Relaxed point defects in ZrO2 (P21/c)

Each is one defect in a periodic cell, named by the atoms that it adds and removes. Nearby atoms may have rearranged, and its site needn't be the most stable one. Unless it was free, the lattice is the bulk crystal's, which may come from another functional.

One O vacancy (O47Zr24, charge -2), loosely relaxed in r2SCAN:
71
Lattice="6.0163 -5.2254 -5.2712 6.0163 5.2254 -5.2712 3.4307 0 10.5131" pbc="T T T"
O 8.519 0.846 -7.06
Zr 10.28 -0.213 -6.803
Zr 7.372 -2.861 -6.39
Zr 7.359 2.398 -6.346
O 9.117 -1.763 -6.122
O 10.887 1.272 -5.39
O 11.438 -1.252 -5.176
O 6.256 -1.294 -5.11
O 6.237 3.955 -5.149
O 8.143 -3.483 -4.482
O 8.067 1.79 -4.404
Zr 9.863 -2.401 -4.199
Zr 9.833 2.833 -4.19
Zr 4.711 -2.405 -4.078
Zr 12.075 0.244 -3.767
Zr 6.912 0.189 -3.743
O 8.682 -0.865 -3.488
O 5.371 -3.962 -2.767
O 5.348 1.35 -2.766
O 10.496 1.35 -2.757
O 11.002 -1.35 -2.54
O 5.827 3.858 -2.522
O 7.663 -4.361 -1.825
O 2.519 0.863 -1.84
O 7.684 0.859 -1.814
O 12.825 0.866 -1.826
Zr 4.342 -0.333 -1.611
Zr 9.414 -0.226 -1.551
Zr 14.574 -0.217 -1.552
Zr 6.411 -2.767 -1.19
Zr 6.487 2.371 -1.125
O 3.016 -1.737 -0.786
O 8.226 -1.727 -0.845
O 8.234 3.464 -0.844
O 4.935 1.264 -0.122
O 10.063 1.266 -0.131
O 5.436 -1.263 0.096
O 10.557 -1.263 0.103
O 7.196 -3.441 0.815
O 12.375 1.747 0.817
O 7.25 1.751 0.812
Zr 8.945 -2.389 1.065
Zr 8.979 2.834 1.088
Zr 0.929 0.236 1.513
Zr 6.047 0.227 1.499
Zr 11.21 0.225 1.516
O 2.657 -0.852 1.812
O 7.796 -0.854 1.791
O 12.945 -0.868 1.782
O 7.803 4.371 1.784
O 9.613 -3.872 2.481
O 4.475 1.346 2.511
O 9.632 1.349 2.496
O 4.969 -1.341 2.736
O 10.112 -1.349 2.742
O 10.131 3.882 2.725
O 6.809 0.88 3.431
Zr 3.37 -0.212 3.725
Zr 8.535 -0.235 3.735
Zr 5.628 2.392 4.145
Zr 5.638 -2.825 4.158
O 7.352 -1.732 4.422
O 7.364 3.484 4.416
O 9.219 -3.966 5.117
O 4.049 1.272 5.135
O 9.188 1.25 5.129
O 4.535 -1.267 5.369
O 6.378 1.757 6.057
Zr 8.125 2.831 6.358
Zr 5.213 0.229 6.791
O 6.962 -0.824 7.002

One O vacancy (O47Zr24, charge -1, atomic moments summing to 0.7 μB), loosely relaxed in r2SCAN:
71
Lattice="6.0163 -5.2254 -5.2712 6.0163 5.2254 -5.2712 3.4307 0 10.5131" pbc="T T T"
O 8.533 0.865 -7.076
Zr 10.271 -0.217 -6.807
Zr 7.366 -2.856 -6.385
Zr 7.358 2.402 -6.36
O 9.097 -1.741 -6.102
O 10.897 1.272 -5.397
O 11.423 -1.257 -5.169
O 6.246 3.955 -5.15
O 6.254 -1.289 -5.1
O 8.129 -3.492 -4.474
O 8.082 1.775 -4.424
Zr 9.854 -2.399 -4.186
Zr 9.836 2.836 -4.189
Zr 12.074 0.236 -3.761
Zr 6.913 0.203 -3.744
O 8.656 -0.882 -3.467
O 5.389 -3.896 -2.768
O 10.494 1.347 -2.763
O 5.352 1.353 -2.765
O 10.99 -1.345 -2.538
O 5.826 3.875 -2.524
O 7.673 -4.355 -1.825
O 2.521 0.878 -1.842
O 7.679 0.866 -1.817
O 12.822 0.87 -1.829
Zr 4.325 -0.296 -1.589
Zr 14.564 -0.215 -1.555
Zr 9.406 -0.224 -1.545
Zr 6.435 -2.789 -1.158
Zr 6.49 2.38 -1.12
O 3.029 -1.731 -0.794
O 8.223 -1.732 -0.839
O 8.228 3.478 -0.836
O 4.931 1.273 -0.118
O 10.061 1.267 -0.134
O 5.423 -1.257 0.087
O 10.553 -1.265 0.104
O 7.205 -3.451 0.812
O 7.25 1.75 0.808
O 12.372 1.75 0.81
Zr 8.953 -2.39 1.076
Zr 8.981 2.837 1.087
Zr 0.927 0.224 1.519
Zr 6.057 0.227 1.504
Zr 11.206 0.225 1.513
O 2.647 -0.865 1.816
O 7.798 -0.855 1.793
O 12.948 -0.864 1.785
O 7.794 4.365 1.789
O 9.617 -3.877 2.487
O 4.483 1.346 2.508
O 9.635 1.349 2.496
O 4.971 -1.341 2.728
O 10.113 -1.346 2.746
O 10.123 3.886 2.727
O 6.813 0.881 3.43
Zr 3.38 -0.212 3.728
Zr 8.535 -0.228 3.732
Zr 5.628 2.395 4.146
Zr 5.629 -2.826 4.151
O 7.353 -1.734 4.42
O 7.362 3.487 4.421
O 9.217 -3.968 5.12
O 4.052 1.274 5.138
O 9.198 1.26 5.126
O 4.536 -1.265 5.366
O 6.382 1.752 6.055
Zr 8.121 -2.398 6.398
Zr 8.119 2.832 6.351
Zr 5.212 0.229 6.787
O 6.956 -0.84 7.023

One O vacancy (O47Zr24), loosely relaxed in r2SCAN:
71
Lattice="6.0163 -5.2254 -5.2712 6.0163 5.2254 -5.2712 3.4307 0 10.5131" pbc="T T T"
O 8.549 0.887 -7.084
Zr 10.271 -0.229 -6.793
Zr 7.346 -2.834 -6.375
Zr 7.348 2.399 -6.367
O 9.08 -1.744 -6.085
O 10.93 1.273 -5.398
O 6.258 -1.268 -5.153
O 11.405 -1.273 -5.157
O 6.25 3.943 -5.153
O 8.085 -3.467 -4.428
O 8.092 1.766 -4.438
Zr 9.827 -2.394 -4.159
Zr 9.838 2.846 -4.17
Zr 12.074 0.22 -3.766
Zr 6.921 0.223 -3.744
O 8.664 -0.845 -3.476
O 5.341 1.34 -2.753
O 10.5 1.344 -2.768
O 5.414 -3.875 -2.735
O 5.834 -1.34 -2.523
O 10.982 -1.343 -2.529
O 5.818 3.87 -2.518
O 12.843 0.907 -1.867
O 2.521 0.874 -1.81
O 7.672 0.871 -1.815
Zr 14.555 -0.216 -1.55
Zr 4.259 -0.223 -1.528
Zr 9.407 -0.213 -1.547
Zr 6.51 -2.865 -1.148
Zr 6.483 2.393 -1.11
O 8.256 -1.797 -0.889
O 3.057 -1.723 -0.798
O 8.193 3.528 -0.816
O 4.907 1.273 -0.118
O 10.071 1.275 -0.135
O 5.4 -1.266 0.109
O 10.545 -1.264 0.104
O 7.276 -3.535 0.734
O 7.248 1.731 0.797
O 12.415 1.723 0.785
Zr 8.982 -2.403 1.075
Zr 8.971 2.839 1.09
Zr 0.916 0.215 1.528
Zr 6.057 0.221 1.513
Zr 11.216 0.223 1.513
O 7.781 -0.896 1.787
O 12.944 -0.874 1.804
O 2.638 -0.837 1.841
O 7.778 4.337 1.817
O 9.641 -3.881 2.487
O 4.483 1.344 2.513
O 9.641 1.346 2.496
O 4.95 -1.341 2.742
O 10.12 -1.345 2.732
O 10.114 3.885 2.735
O 6.822 0.886 3.423
Zr 3.376 -0.203 3.728
Zr 8.545 -0.22 3.713
Zr 5.628 -2.829 4.15
Zr 5.627 2.395 4.146
O 7.35 -1.717 4.446
O 7.342 3.506 4.446
O 9.191 -3.947 5.118
O 4.051 1.272 5.131
O 9.206 1.26 5.126
O 4.53 -1.27 5.379
O 6.383 1.731 6.063
Zr 8.125 -2.393 6.347
Zr 8.112 2.836 6.353
Zr 5.201 0.214 6.783
O 6.923 -0.892 7.078

One O vacancy (O95Zr48, charge +1, atomic moments summing to 0.5 μB), loosely relaxed in r2SCAN:
143
Lattice="-4.2926 10.4509 -5.2517 -4.2926 -10.4509 -5.2517 -6.8782 0 10.5326" pbc="T T T"
Zr -7.695 0.174 -9.036
O -9.086 1.351 -7.93
O -8.758 -1.336 -7.759
O -6.92 -4.331 -7.061
Zr -10.348 -0.228 -6.754
Zr -8.114 -2.827 -6.345
Zr -8.175 2.471 -6.31
O -6.365 3.413 -6.131
O -6.417 -1.647 -6.042
O -4.546 -9.189 -5.366
O -4.537 -3.95 -5.364
O -4.534 1.256 -5.374
O -4.533 6.489 -5.366
O -9.703 1.276 -5.347
O -9.213 -1.269 -5.122
O -7.314 1.65 -4.537
O -7.351 -3.483 -4.44
O -7.364 6.969 -4.419
Zr -5.621 2.814 -4.158
Zr -5.617 -7.613 -4.141
Zr -10.787 -2.393 -4.128
Zr -5.633 -2.383 -4.137
Zr -5.635 8.048 -4.145
Zr -8.547 -5 -3.722
Zr -3.393 -4.997 -3.723
Zr -8.548 0.21 -3.715
Zr -3.385 0.222 -3.721
Zr -3.392 5.444 -3.725
Zr -8.547 5.45 -3.703
O -6.825 4.32 -3.453
O -6.815 -6.095 -3.438
O -11.972 -0.872 -3.413
O -6.826 -0.891 -3.406
O -10.122 -3.877 -2.724
O -4.969 -3.866 -2.73
O -10.12 1.345 -2.721
O -4.965 1.348 -2.739
O -4.966 6.571 -2.735
O -4.506 -6.541 -2.503
O -9.641 -1.339 -2.487
O -4.484 -1.336 -2.504
O -9.64 3.882 -2.496
O -4.482 3.883 -2.507
O -2.648 -4.369 -1.79
O -7.798 -4.337 -1.803
O -12.956 0.872 -1.769
O -7.774 0.904 -1.824
O -2.639 0.876 -1.807
O -7.784 6.097 -1.804
Zr -6.082 -5.422 -1.518
Zr -11.217 -0.212 -1.497
Zr -6.059 -0.216 -1.508
Zr -6.055 5.001 -1.517
Zr -8.982 -2.821 -1.076
Zr -3.828 -2.828 -1.092
Zr -8.976 2.399 -1.082
Zr -3.815 2.401 -1.092
Zr -8.977 7.618 -1.084
O -7.24 -6.957 -0.795
O -12.416 -1.719 -0.766
O -7.251 -1.726 -0.788
O -2.091 -1.747 -0.814
O -7.243 3.494 -0.798
O -2.082 3.491 -0.799
O -7.241 8.714 -0.804
O -5.398 -3.964 -0.095
O -10.562 -3.944 -0.086
O -10.55 1.273 -0.088
O -5.378 1.273 -0.1
O -10.55 6.494 -0.092
O -5.394 6.495 -0.107
O -10.068 -6.488 0.138
O -4.901 -6.507 0.123
O -10.079 -1.262 0.147
O -4.911 -1.269 0.131
O -10.071 3.956 0.138
O -4.911 3.958 0.125
O -8.228 -8.709 0.842
O -8.222 -3.484 0.839
O -8.211 1.736 0.829
O -3.042 1.737 0.832
O -8.221 6.965 0.833
O -13.386 -3.468 0.856
O -13.396 1.741 0.9
Zr -6.51 -7.622 1.131
Zr -11.654 -2.387 1.133
Zr -6.49 -2.389 1.123
Zr -11.651 2.832 1.136
Zr -6.484 2.836 1.12
Zr -9.41 -5.002 1.547
Zr -9.395 0.229 1.541
Zr -4.244 0.221 1.539
Zr -9.404 5.441 1.546
O -7.678 -6.096 1.835
O -7.672 -0.869 1.834
O -2.493 -0.855 1.819
O -12.825 4.372 1.827
O -7.672 4.352 1.832
O -12.836 -0.83 1.9
O -10.981 -3.875 2.54
O -5.828 -3.879 2.535
O -10.991 1.337 2.544
O -5.814 1.346 2.53
O -10.984 6.563 2.538
O -10.502 -6.57 2.773
O -10.493 -1.35 2.774
O -5.337 -1.34 2.76
O -10.5 3.876 2.765
O -5.34 3.886 2.758
O -10.502 9.102 2.765
O -8.654 -4.366 3.474
O -8.656 0.872 3.467
O -3.471 0.891 3.451
O -8.649 6.101 3.467
Zr -12.076 5.005 3.748
Zr -6.916 5.01 3.749
Zr -6.92 -5.45 3.756
Zr -12.074 -5.438 3.76
Zr -11.99 -0.252 3.773
Zr -6.916 -0.216 3.751
Zr -9.844 -8.051 4.185
Zr -9.819 -2.849 4.185
Zr -9.83 2.399 4.176
Zr -4.682 2.397 4.168
Zr -9.837 7.61 4.17
O -8.108 -6.979 4.467
O -8.097 -1.744 4.459
O -8.105 3.489 4.462
O -6.259 1.272 5.16
O -10.93 -6.492 5.407
O -10.918 -1.278 5.398
O -5.772 -1.267 5.388
O -10.951 3.951 5.396
O -10.937 9.172 5.382
O -9.083 -3.481 6.104
O -9.092 1.75 6.1
Zr -7.344 -2.396 6.379
Zr -7.351 2.835 6.382
Zr -5.12 0.218 6.804
O -8.535 -0.871 7.086
O -8.538 4.359 7.093
O -6.692 1.345 7.792
Zr -7.792 -0.221 8.997

One O vacancy (O47Zr24, charge +2), loosely relaxed in HSE06:
71
Lattice="6.0163 -5.2254 -5.2712 6.0163 5.2254 -5.2712 3.4307 0 10.5131" pbc="T T T"
O 8.591 0.923 -7.113
Zr 10.268 -0.233 -6.791
Zr 7.33 -2.806 -6.367
Zr 7.354 2.385 -6.392
O 9.067 -1.731 -6.07
O 10.865 1.318 -5.365
O 11.396 -1.254 -5.183
O 6.222 3.938 -5.205
O 6.253 -1.276 -5.136
O 8.088 -3.509 -4.405
O 8.058 1.793 -4.435
Zr 9.807 -2.394 -4.173
Zr 9.764 2.832 -4.139
Zr 12.055 0.206 -3.779
Zr 6.906 0.229 -3.736
O 8.642 -0.846 -3.471
O 10.498 1.333 -2.761
O 5.337 1.371 -2.75
O 5.695 -3.892 -2.636
O 10.961 -1.351 -2.543
O 5.769 -1.285 -2.509
O 5.857 3.909 -2.546
O 12.875 0.929 -1.943
O 2.496 0.905 -1.823
O 7.68 0.894 -1.826
Zr 9.396 -0.216 -1.564
Zr 14.538 -0.232 -1.605
Zr 4.202 -0.157 -1.531
Zr 6.5 2.418 -1.12
Zr 6.348 -2.642 -1.003
O 8.21 -1.834 -0.918
O 8.206 3.614 -0.795
O 3.022 -1.668 -0.737
O 4.932 1.294 -0.118
O 10.11 1.255 -0.134
O 10.5 -1.298 0.099
O 5.359 -1.249 0.131
O 7.311 -3.654 0.571
O 7.279 1.727 0.762
O 12.477 1.671 0.774
Zr 8.968 -2.434 1.058
Zr 8.982 2.832 1.088
Zr 0.855 0.129 1.376
Zr 11.217 0.201 1.511
Zr 6.092 0.266 1.515
O 7.752 -0.948 1.781
O 12.96 -0.88 1.829
O 7.753 4.295 1.824
O 2.591 -0.773 1.97
O 9.633 -3.879 2.473
O 4.464 1.317 2.522
O 9.66 1.33 2.486
O 10.108 -1.34 2.734
O 10.106 3.877 2.713
O 4.991 -1.38 2.75
O 6.821 0.888 3.397
Zr 8.543 -0.224 3.708
Zr 3.606 -0.319 3.774
Zr 5.63 2.411 4.144
Zr 5.68 -2.888 4.168
O 7.365 -1.72 4.482
O 7.316 3.521 4.454
O 9.197 -3.966 5.113
O 4.066 1.222 5.12
O 9.214 1.259 5.109
O 4.584 -1.312 5.376
O 6.375 1.729 6.048
Zr 8.124 -2.374 6.348
Zr 8.083 2.815 6.339
Zr 5.203 0.217 6.793
O 6.899 -0.904 7.102

One O vacancy (O47Zr24), relaxed in HSE06:
71
Lattice="6.0163 -5.2254 -5.2712 6.0163 5.2254 -5.2712 3.4307 0 10.5131" pbc="T T T"
O 8.555 0.894 -7.096
Zr 10.269 -0.228 -6.794
Zr 7.35 -2.831 -6.374
Zr 7.352 2.399 -6.365
O 9.075 -1.735 -6.075
O 10.938 1.275 -5.402
O 11.393 -1.276 -5.152
O 6.239 3.94 -5.153
O 6.25 -1.268 -5.149
O 8.089 -3.479 -4.443
O 8.098 1.757 -4.45
Zr 9.82 -2.396 -4.16
Zr 9.833 2.847 -4.17
Zr 12.077 0.218 -3.765
Zr 6.922 0.223 -3.741
O 8.656 -0.854 -3.463
O 5.351 1.34 -2.757
O 10.51 1.344 -2.774
O 5.43 -3.871 -2.738
O 5.821 -1.339 -2.517
O 10.972 -1.342 -2.524
O 5.808 3.871 -2.514
O 12.847 0.912 -1.878
O 2.523 0.882 -1.82
O 7.678 0.881 -1.827
Zr 14.551 -0.217 -1.556
Zr 4.254 -0.219 -1.53
Zr 9.403 -0.213 -1.55
Zr 6.507 -2.858 -1.138
Zr 6.487 2.395 -1.108
O 8.243 -1.781 -0.871
O 3.052 -1.716 -0.788
O 8.195 3.532 -0.808
O 4.916 1.276 -0.123
O 10.082 1.274 -0.14
O 5.381 -1.259 0.119
O 10.536 -1.264 0.109
O 7.282 -3.544 0.721
O 7.254 1.725 0.786
O 12.422 1.717 0.776
Zr 8.979 -2.403 1.07
Zr 8.97 2.838 1.088
Zr 0.915 0.212 1.523
Zr 6.061 0.222 1.515
Zr 11.221 0.223 1.514
O 7.776 -0.904 1.799
O 12.94 -0.88 1.814
O 7.773 4.329 1.826
O 2.631 -0.841 1.855
O 9.649 -3.881 2.482
O 4.492 1.342 2.507
O 9.651 1.344 2.49
O 4.95 -1.345 2.744
O 10.11 -1.343 2.736
O 10.105 3.885 2.741
O 6.828 0.893 3.412
Zr 3.389 -0.213 3.728
Zr 8.542 -0.219 3.711
Zr 5.63 2.394 4.149
Zr 5.632 -2.83 4.153
O 7.346 -1.712 4.455
O 7.337 3.512 4.455
O 9.198 -3.946 5.109
O 4.06 1.271 5.126
O 9.216 1.262 5.121
O 4.528 -1.276 5.392
O 6.387 1.724 6.052
Zr 8.123 -2.39 6.344
Zr 8.108 2.834 6.35
Zr 5.204 0.214 6.786
O 6.919 -0.897 7.089

One interstitial H atom (HO48Zr24, charge +1), loosely relaxed in r2SCAN:
73
Lattice="6.0163 -5.2254 -5.2712 6.0163 5.2254 -5.2712 3.4307 0 10.5131" pbc="T T T"
O 8.543 0.834 -7.06
Zr 10.291 -0.234 -6.792
Zr 7.394 -2.837 -6.366
Zr 7.373 2.373 -6.367
O 9.125 -1.773 -6.089
O 10.946 1.255 -5.387
O 6.278 3.942 -5.15
O 6.3 -1.287 -5.142
O 11.437 -1.279 -5.149
O 8.118 1.741 -4.451
O 8.121 -3.494 -4.443
Zr 9.859 -2.402 -4.15
Zr 9.868 2.802 -4.171
Zr 6.955 0.206 -3.727
Zr 12.095 0.206 -3.739
O 8.678 -0.881 -3.45
O 10.517 1.334 -2.755
O 5.377 -3.92 -2.745
O 5.339 1.315 -2.741
O 5.793 -1.371 -2.519
O 11.005 -1.36 -2.518
O 5.852 3.855 -2.516
O 7.694 -4.371 -1.813
O 2.512 0.832 -1.815
O 12.828 0.841 -1.788
O 7.686 0.856 -1.814
Zr 4.283 -0.204 -1.461
Zr 9.435 -0.223 -1.529
Zr 14.557 -0.245 -1.532
Zr 6.508 -2.847 -1.104
Zr 6.515 2.384 -1.1
O 3.109 -1.771 -0.882
O 8.231 -1.741 -0.824
O 8.247 3.462 -0.828
O 4.927 1.257 -0.097
O 10.104 1.264 -0.115
O 5.413 -1.273 0.126
O 10.57 -1.276 0.107
O 7.245 -3.483 0.824
O 7.252 1.737 0.822
O 12.406 1.806 0.868
Zr 8.968 -2.371 1.092
Zr 8.984 2.808 1.093
Zr 0.948 0.185 1.541
Zr 6.075 0.212 1.546
Zr 11.235 0.212 1.523
O 2.678 -0.886 1.802
O 7.811 -0.862 1.809
O 12.971 -0.873 1.787
O 7.823 4.351 1.815
O 9.606 -3.868 2.525
O 4.498 1.332 2.535
O 9.657 1.341 2.515
O 10.151 -1.35 2.73
O 10.151 3.881 2.729
O 4.991 -1.36 2.755
O 6.831 0.854 3.459
Zr 3.406 -0.235 3.731
Zr 8.579 -0.236 3.72
Zr 5.656 -2.828 4.164
Zr 5.644 2.375 4.166
O 7.415 -1.781 4.425
O 7.376 3.458 4.451
O 9.225 -3.971 5.152
O 9.214 1.241 5.153
O 4.042 1.271 5.167
O 4.545 -1.256 5.38
O 6.411 1.673 6.086
Zr 8.201 -2.491 6.326
Zr 8.138 2.834 6.364
H 7.377 0.097 6.483
Zr 5.052 0.248 6.795
O 7.026 -0.715 6.917

One interstitial H atom (HO96Zr48, charge -1), relaxed in r2SCAN:
145
Lattice="-4.2926 10.4509 -5.2517 -4.2926 -10.4509 -5.2517 -6.8782 0 10.5326" pbc="T T T"
Zr -7.636 0.198 -8.998
O -9.17 1.242 -8.026
O -8.764 -1.374 -7.769
O -6.924 -4.364 -7.055
O -6.904 0.874 -7.059
Zr -10.334 -0.225 -6.774
Zr -8.099 -2.835 -6.359
Zr -8.172 2.408 -6.397
O -6.364 -1.747 -6.076
O -6.383 3.487 -6.076
O -4.514 -9.19 -5.364
O -4.519 -3.95 -5.381
O -9.712 1.26 -5.361
O -4.528 1.264 -5.365
O -4.518 6.486 -5.368
O -9.196 -1.266 -5.138
O -7.371 1.742 -4.455
O -7.37 -3.447 -4.435
O -7.347 6.949 -4.434
Zr -5.637 2.824 -4.165
Zr -5.623 8.05 -4.153
Zr -10.769 -2.391 -4.14
Zr -5.618 -2.397 -4.143
Zr -5.607 -7.623 -4.044
Zr -3.359 -4.993 -3.757
Zr -8.537 -4.984 -3.73
Zr -8.536 0.225 -3.731
Zr -3.387 0.216 -3.722
Zr -8.547 5.434 -3.736
Zr -3.385 5.435 -3.727
O -6.749 -5.985 -3.539
O -11.958 -0.885 -3.417
O -6.797 -0.862 -3.442
O -6.814 4.342 -3.44
O -4.938 -3.875 -2.752
O -10.121 -3.88 -2.733
O -10.11 1.343 -2.723
O -4.959 1.344 -2.739
O -4.961 6.553 -2.744
O -4.224 -6.487 -2.571
O -9.623 -1.348 -2.501
O -4.474 -1.344 -2.504
O -9.631 3.883 -2.497
O -4.479 3.875 -2.505
H -6.008 -7.531 -2.001
O -7.769 -4.345 -1.842
O -2.583 -4.309 -1.832
O -12.933 0.869 -1.781
O -7.776 0.875 -1.806
O -2.631 0.87 -1.798
O -7.784 6.096 -1.81
Zr -6.06 -5.581 -1.586
Zr -11.197 -0.225 -1.505
Zr -6.043 -0.219 -1.519
Zr -6.05 5.001 -1.524
Zr -8.945 -2.853 -1.103
Zr -3.825 -2.859 -1.105
Zr -8.963 2.387 -1.09
Zr -3.795 2.401 -1.084
Zr -8.962 7.614 -1.09
O -12.384 -1.744 -0.792
O -7.227 -1.743 -0.81
O -2.089 -1.734 -0.804
O -7.233 3.483 -0.805
O -2.072 3.47 -0.792
O -7.236 8.713 -0.805
O -7.458 -6.76 -0.601
O -10.527 -3.962 -0.106
O -5.376 -4.001 -0.118
O -10.53 1.262 -0.096
O -5.377 1.265 -0.104
O -10.533 6.498 -0.09
O -5.391 6.494 -0.115
O -4.929 -6.535 0.109
O -10.051 -1.276 0.131
O -4.903 -1.274 0.125
O -10.046 3.953 0.137
O -4.906 3.958 0.124
O -10.112 -6.498 0.156
O -8.204 -8.742 0.836
O -13.357 -3.5 0.843
O -8.196 -3.513 0.82
O -13.35 1.738 0.846
O -8.202 1.732 0.828
O -8.204 6.959 0.828
O -3.056 1.753 0.856
Zr -6.506 -7.606 1.132
Zr -11.617 -2.409 1.122
Zr -6.468 -2.412 1.101
Zr -11.626 2.833 1.133
Zr -6.471 2.83 1.117
Zr -9.387 -5.021 1.545
Zr -9.387 0.209 1.542
Zr -4.24 0.224 1.539
Zr -9.393 5.445 1.548
O -12.794 -0.894 1.839
O -7.654 -0.887 1.819
O -2.518 -0.882 1.822
O -7.662 4.346 1.827
O -12.752 4.4 1.802
O -7.7 -6.141 1.926
O -10.96 -3.895 2.524
O -5.819 -3.89 2.522
O -10.96 1.337 2.534
O -5.819 1.34 2.525
O -10.951 6.579 2.537
O -10.496 -6.575 2.771
O -5.328 -1.35 2.754
O -10.475 -1.348 2.762
O -10.473 3.876 2.773
O -5.333 3.881 2.756
O -10.488 9.11 2.772
O -8.638 -4.344 3.468
O -8.634 0.87 3.458
O -3.475 0.904 3.459
O -8.635 6.094 3.465
Zr -6.903 -0.22 3.74
Zr -6.911 4.997 3.75
Zr -12.07 -5.466 3.774
Zr -6.914 -5.45 3.771
Zr -12.07 -0.216 3.756
Zr -12.072 4.997 3.751
Zr -9.836 -8.056 4.188
Zr -9.819 -2.824 4.169
Zr -9.831 2.385 4.175
Zr -4.679 2.402 4.195
Zr -9.825 7.613 4.177
O -8.093 -6.97 4.479
O -8.084 -1.729 4.452
O -8.108 3.48 4.457
O -6.252 1.27 5.162
O -10.914 -6.498 5.381
O -10.92 -1.268 5.398
O -5.757 -1.266 5.386
O -10.924 3.948 5.398
O -10.917 9.166 5.392
O -9.054 -3.451 6.077
O -9.081 1.731 6.094
Zr -7.334 -2.386 6.379
Zr -7.356 2.826 6.39
Zr -5.106 0.213 6.807
O -8.521 -0.864 7.091
O -8.54 4.336 7.103
O -6.679 1.34 7.792
Zr -7.777 -0.221 9.019

F in place of one O atom (FO95Zr48, charge +1), relaxed in r2SCAN:
144
Lattice="-4.2926 10.4509 -5.2517 -4.2926 -10.4509 -5.2517 -6.8782 0 10.5326" pbc="T T T"
Zr -7.708 0.176 -9.043
O -9.151 1.357 -7.956
O -8.748 -1.322 -7.759
O -6.923 -4.337 -7.06
F -6.886 0.885 -7.011
Zr -10.35 -0.217 -6.761
Zr -8.106 -2.822 -6.346
Zr -8.19 2.5 -6.29
O -6.381 -1.685 -6.053
O -6.388 3.451 -6.093
O -4.541 -9.193 -5.367
O -4.532 -3.956 -5.362
O -4.536 1.246 -5.367
O -4.535 6.493 -5.366
O -9.702 1.28 -5.35
O -9.206 -1.26 -5.127
O -7.36 1.723 -4.461
O -7.353 -3.476 -4.435
O -7.364 6.975 -4.418
Zr -5.626 -7.613 -4.138
Zr -10.784 -2.388 -4.132
Zr -5.629 -2.387 -4.137
Zr -5.631 2.825 -4.145
Zr -5.636 8.05 -4.144
Zr -8.549 -4.997 -3.723
Zr -3.393 -5 -3.721
Zr -8.549 0.218 -3.708
Zr -3.385 0.225 -3.716
Zr -3.393 5.443 -3.725
Zr -8.545 5.458 -3.698
O -6.815 -6.089 -3.438
O -11.97 -0.868 -3.417
O -6.816 -0.873 -3.423
O -6.816 4.348 -3.443
O -10.123 -3.875 -2.725
O -4.969 -3.867 -2.729
O -10.124 1.348 -2.719
O -4.967 1.351 -2.735
O -4.962 6.581 -2.733
O -4.507 -6.538 -2.495
O -9.64 -1.338 -2.49
O -4.483 -1.337 -2.506
O -9.638 3.885 -2.495
O -4.484 3.887 -2.505
O -2.644 -4.361 -1.795
O -7.802 -4.338 -1.802
O -12.954 0.872 -1.773
O -7.787 0.884 -1.801
O -2.639 0.876 -1.807
O -7.786 6.103 -1.798
Zr -6.088 -5.416 -1.516
Zr -11.217 -0.213 -1.499
Zr -6.06 -0.216 -1.508
Zr -6.055 5.009 -1.513
Zr -8.984 -2.819 -1.078
Zr -3.826 -2.826 -1.094
Zr -8.975 2.399 -1.083
Zr -3.819 2.402 -1.092
Zr -8.976 7.624 -1.082
O -7.242 -6.958 -0.796
O -12.411 -1.73 -0.779
O -7.247 -1.734 -0.796
O -2.086 -1.746 -0.815
O -7.242 3.493 -0.802
O -2.083 3.487 -0.804
O -7.238 8.717 -0.805
O -5.397 -3.959 -0.095
O -10.559 -3.949 -0.091
O -10.55 1.273 -0.088
O -5.385 1.273 -0.1
O -10.547 6.494 -0.092
O -5.39 6.502 -0.107
O -10.069 -6.489 0.137
O -4.913 -6.494 0.128
O -10.078 -1.264 0.144
O -4.911 -1.267 0.128
O -10.07 3.957 0.138
O -4.911 3.962 0.126
O -8.23 -8.707 0.841
O -13.384 -3.477 0.847
O -8.223 -3.484 0.839
O -8.215 1.744 0.835
O -3.053 1.74 0.83
O -8.22 6.969 0.835
O -13.392 1.73 0.886
Zr -6.514 -7.621 1.134
Zr -11.655 -2.393 1.126
Zr -6.491 -2.39 1.121
Zr -11.648 2.828 1.131
Zr -6.484 2.837 1.118
Zr -9.41 -5.004 1.545
Zr -9.391 0.229 1.536
Zr -4.248 0.221 1.538
Zr -9.403 5.442 1.544
O -7.677 -6.096 1.834
O -7.669 -0.865 1.829
O -2.497 -0.857 1.818
O -12.833 4.355 1.838
O -7.67 4.355 1.829
O -12.831 -0.852 1.883
O -10.979 -3.879 2.539
O -5.829 -3.877 2.536
O -10.991 1.329 2.544
O -5.819 1.348 2.53
O -10.984 6.561 2.537
O -10.502 -6.57 2.773
O -10.475 -1.36 2.773
O -5.339 -1.339 2.759
O -10.503 3.873 2.765
O -5.34 3.887 2.756
O -10.502 9.101 2.764
O -8.651 -4.372 3.471
O -8.66 0.867 3.47
O -3.481 0.887 3.453
O -8.651 6.096 3.466
Zr -6.917 -0.216 3.75
Zr -6.917 5.009 3.747
Zr -12.075 -5.442 3.76
Zr -6.915 -5.45 3.756
Zr -11.95 -0.278 3.777
Zr -12.077 5.005 3.752
Zr -9.842 -8.052 4.183
Zr -9.81 -2.862 4.185
Zr -9.832 2.399 4.178
Zr -4.685 2.398 4.167
Zr -9.835 7.606 4.167
O -8.107 -6.977 4.468
O -8.093 -1.75 4.457
O -8.105 3.486 4.459
O -6.26 1.271 5.159
O -10.932 -6.497 5.41
O -10.902 -1.284 5.396
O -5.772 -1.266 5.389
O -10.949 3.95 5.395
O -10.931 9.18 5.383
O -9.075 -3.492 6.102
O -9.092 1.751 6.101
Zr -7.343 -2.397 6.379
Zr -7.352 2.834 6.381
Zr -5.119 0.219 6.802
O -8.535 -0.872 7.084
O -8.539 4.358 7.091
O -6.693 1.345 7.791
Zr -7.792 -0.221 8.993
